Hf4Pd3Au (Pm)

Hf4Pd3Au was derived from Zr4Pd3Au (Pm; itself a constructed crystal) by replacing Zr by Hf.

How was it computed?
Structure relaxed by r2SCAN in a DFT program. Relaxed separately: the hybrid HSE06, PBEsol and the machine-learned potential MACE-MPA-0.

Computing times, on virtual CPUs of a shared AMD EPYC server
Method | k-points | One run
r2SCAN | 7×8×6 | 3.7 min on 1 CPU
PBEsol | 7×8×6 | 2.3 min on 1 CPU
r2SCAN+D3(BJ)-ATM | 7×8×6 | 2.5 min on 1 CPU
HSE06 | 6×7×5 | 86 s on 8 CPUs
MACE-MPA-0 | n/a | under 1 s on 1 CPU
One run is the wall time to compute the 8-atom cell from scratch, at fixed geometry with those k-points, plus any analysis of its bands, orbitals and charges, which differs between methods.

HSE06 tends to make a metal's bands too wide and its moments too large, so a GGA is often nearer to measurement. The density of states is a broadened average over interpolated bands, and can be 20% or more from the value at the Fermi level itself.

Where are the atoms?
The crystal is monoclinic, Pm (No. 6), with a = 5.462 Å, b = 4.401 Å, c = 6.272 Å, β = 90.1°. Its sites are Hf 1a (0.000, 0, 0.997), 1a (0.777, 0, 0.510), 1b (0.490, 1/2, 0.153), 1b (0.291, 1/2, 0.658); Pd 1a (0.486, 0, 0.877), 1a (0.297, 0, 0.377), 1b (0.798, 1/2, 0.786); Au 1b (0.981, 1/2, 0.286).

What does the calculation predict?
Property | r2SCAN | HSE06 | PBEsol | MACE-MPA-0
Formation energy (eV/atom) | −0.629 | −0.697 | −0.623 | −0.626
Volume per atom (Å³) | 18.85 | 18.97 | 18.42 | 19.01
Bulk modulus (GPa) | n/a | n/a | n/a | 137
Density of states at E_F (states/eV per atom) | 0.80 | 0.52 | 0.92 | n/a

It has no band gap in r2SCAN. It has none in HSE06 either.

What is known of its stability?
At 0 K, MACE-MPA-0 finds it unstable, with imaginary vibration in a supercell of 64 atoms (down to 37i cm⁻¹).